Relaxed crystal structures

LiFe2VO6 (R3), relaxed in r2SCAN+U:
{"group": "R3", "cell": {"a": 5.039, "c": 13.501}, "sites": [["Li", "3a", 0, 0, 0.365], ["V", "3a", 0, 0, 0.6394], ["Fe", "3a", 0, 0, 0.1373], ["Fe", "3a", 0, 0, 0.8454], ["O", "9b", 0.3132, -0.0314, 0.2485], ["O", "9b", 0.6981, -0.0218, 0.7472]]}
